Relaxed structures: LaIrSbO

Films of LaIrSbO with (100) faces were cut to different thicknesses. Each has the bulk's composition, and bare surfaces. Indices refer to the conventional cell of the ordered crystal (P4/nmm). The in-plane lattice was held at the bulk's, and all atoms relaxed.

LaIrSbO (P4/nmm), relaxed in PBEsol:
{"group": "P4/nmm", "origin": 2, "cell": {"a": 4.195, "c": 8.808}, "sites": [["Ir", "2a", 0.25, 0.75, 0], ["La", "2c", 0.25, 0.25, 0.6294], ["O", "2b", 0.25, 0.75, 0.5], ["Sb", "2c", 0.25, 0.25, 0.1741]]}

The (100) surface of LaIrSbO (P4/nmm), 6.3 Å film, relaxed in r2SCAN:
12
Lattice="4.2211 0 0 0 9.0228 0 0 0 17.195" pbc="T T F"
Sb 0 1.401 6.271
Ir 2.111 0.066 6.617
O 2.111 4.703 6.638
La 0 5.597 6.603
Ir 0 0.059 8.598
La 2.111 3.236 8.598
O 0 4.473 8.598
Sb 2.111 7.529 8.598
Ir 2.111 0.066 10.578
O 2.111 4.703 10.557
La 0 5.597 10.592
Sb 0 1.401 10.924

The (100) surface of LaIrSbO (P4/nmm), 6.3 Å film, relaxed in PBEsol:
12
Lattice="4.1949 0 0 0 8.8082 0 0 0 17.195" pbc="T T F"
Sb 0 1.413 6.278
Ir 2.097 0.066 6.629
O 2.097 4.578 6.65
La 0 5.465 6.618
Ir 0 0.077 8.598
La 2.097 3.128 8.598
O 0 4.355 8.598
Sb 2.097 7.302 8.598
O 2.097 4.578 10.545
Ir 2.097 0.066 10.566
La 0 5.465 10.577
Sb 0 1.413 10.917

The (100) surface of LaIrSbO (P4/nmm), 8.4 Å film, relaxed in r2SCAN:
16
Lattice="4.2211 0 0 0 9.0228 0 0 0 19.2925" pbc="T T F"
Sb 0 0.877 6.061
O 2.111 4.916 6.544
La 0 5.967 6.552
Ir 2.111 8.659 6.685
La 2.111 3.521 8.361
O 0 4.629 8.531
Ir 0 8.855 8.557
Sb 2.111 7.407 8.917
Sb 0 1.616 10.375
Ir 2.111 0.167 10.735
O 2.111 4.394 10.761
La 0 5.502 10.931
Ir 0 0.364 12.607
La 2.111 3.056 12.741
O 0 4.107 12.748
Sb 2.111 8.145 13.232

The (100) surface of LaIrSbO (P4/nmm), 8.4 Å film, relaxed in PBEsol:
16
Lattice="4.1949 0 0 0 8.8082 0 0 0 19.2925" pbc="T T F"
Sb 0 1.016 6.129
O 2.097 4.809 6.567
La 0 5.828 6.583
Ir 2.097 8.544 6.704
La 2.097 3.405 8.376
O 0 4.52 8.545
Ir 0 8.674 8.566
Sb 2.097 7.196 8.88
Sb 0 1.612 10.412
Ir 2.097 0.135 10.726
O 2.097 4.288 10.748
La 0 5.403 10.916
Ir 0 0.264 12.588
La 2.097 2.98 12.71
O 0 3.999 12.726
Sb 2.097 7.792 13.164

The (100) surface of LaIrSbO (P4/nmm), 10.5 Å film, relaxed in r2SCAN:
20
Lattice="4.2211 0 0 0 9.0228 0 0 0 21.39" pbc="T T F"
Sb 0 1.113 6.144
O 2.111 4.94 6.529
La 0 5.942 6.591
Ir 2.111 8.878 6.719
La 2.111 3.323 8.233
O 0 4.462 8.433
Ir 0 0.03 8.643
Sb 2.111 7.509 8.843
Ir 2.111 0.248 10.695
Sb 0 1.673 10.695
O 2.111 4.301 10.695
La 0 5.327 10.695
Sb 2.111 7.509 12.547
Ir 0 0.03 12.747
O 0 4.462 12.957
La 2.111 3.323 13.157
Ir 2.111 8.878 14.671
La 0 5.942 14.799
O 2.111 4.94 14.861
Sb 0 1.113 15.247

The (100) surface of LaIrSbO (P4/nmm), 10.5 Å film, relaxed in PBEsol:
20
Lattice="4.1949 0 0 0 8.8082 0 0 0 21.39" pbc="T T F"
Sb 0 1.132 6.18
O 2.097 4.818 6.557
La 0 5.808 6.621
Ir 2.097 8.669 6.751
La 2.097 3.22 8.258
O 0 4.354 8.453
Ir 0 0.03 8.661
Sb 2.097 7.279 8.863
Ir 2.097 0.25 10.695
Sb 0 1.687 10.695
O 2.097 4.183 10.695
La 0 5.206 10.695
Sb 2.097 7.279 12.527
Ir 0 0.03 12.729
O 0 4.354 12.937
La 2.097 3.22 13.132
Ir 2.097 8.669 14.639
O 2.097 4.818 14.833
La 0 5.808 14.769
Sb 0 1.132 15.211

The (100) surface of LaIrSbO (P4/nmm), 12.6 Å film, relaxed in r2SCAN:
24
Lattice="4.2211 0 0 0 9.0228 0 0 0 23.4875" pbc="T T F"
Sb 0 1.223 6.15
O 2.111 5.005 6.515
La 0 6.011 6.562
Ir 2.111 8.974 6.688
La 2.111 3.448 8.263
O 0 4.596 8.447
Ir 0 0.056 8.606
Sb 2.111 7.56 8.785
Sb 0 1.603 10.645
O 2.111 4.468 10.616
La 0 5.585 10.673
Ir 2.111 0.094 10.798
Ir 0 8.929 12.689
La 2.111 3.438 12.815
Sb 2.111 7.42 12.843
O 0 4.555 12.871
Sb 0 1.462 14.703
Ir 2.111 8.967 14.881
O 2.111 4.427 15.041
La 0 5.575 15.224
Ir 0 0.049 16.799
La 2.111 3.011 16.926
O 0 4.017 16.972
Sb 2.111 7.8 17.337

The (100) surface of LaIrSbO (P4/nmm), 12.6 Å film, relaxed in PBEsol:
24
Lattice="4.1949 0 0 0 8.8082 0 0 0 23.4875" pbc="T T F"
Sb 0 1.259 6.192
O 2.097 4.867 6.551
La 0 5.853 6.599
Ir 2.097 8.784 6.724
La 2.097 3.327 8.302
O 0 4.473 8.477
Ir 0 0.063 8.631
Sb 2.097 7.331 8.791
O 2.097 4.35 10.621
Sb 0 1.609 10.672
La 0 5.458 10.674
Ir 2.097 0.092 10.793
Ir 0 8.716 12.695
La 2.097 3.351 12.813
Sb 2.097 7.199 12.816
O 0 4.458 12.866
Sb 0 1.477 14.697
Ir 2.097 8.745 14.856
O 2.097 4.335 15.011
La 0 5.482 15.186
Ir 0 0.024 16.764
La 2.097 2.955 16.889
O 0 3.941 16.937
Sb 2.097 7.549 17.296
